Relaxed structures: Ti3P2Se3

In Ti3P2Se3, every Se atom was replaced by S or Te. Each began in the structure of Ti3P2Se3, and the atoms and the lattice relaxed within its symmetry.

Ti3P2S3 (P-62m), unstable to distortion according to a learned potential, relaxed in PBE (VASP):
{"group": "P-62m", "cell": {"a": 6.792, "c": 3.388}, "sites": [["P", "2c", "1/3", "2/3", 0], ["S", "3g", 0, 0.2545, 0.5], ["Ti", "3g", 0, 0.6024, 0.5]]}

Ti3P2Te3 (P-62m), held on the lattice of Ti3P2Se3, relaxed in PBE (VASP):
{"group": "P-62m", "cell": {"a": 7.116, "c": 3.342}, "sites": [["P", "2c", "1/3", "2/3", 0], ["Te", "3g", 0, 0.2439, 0.5], ["Ti", "3g", 0, 0.592, 0.5]]}
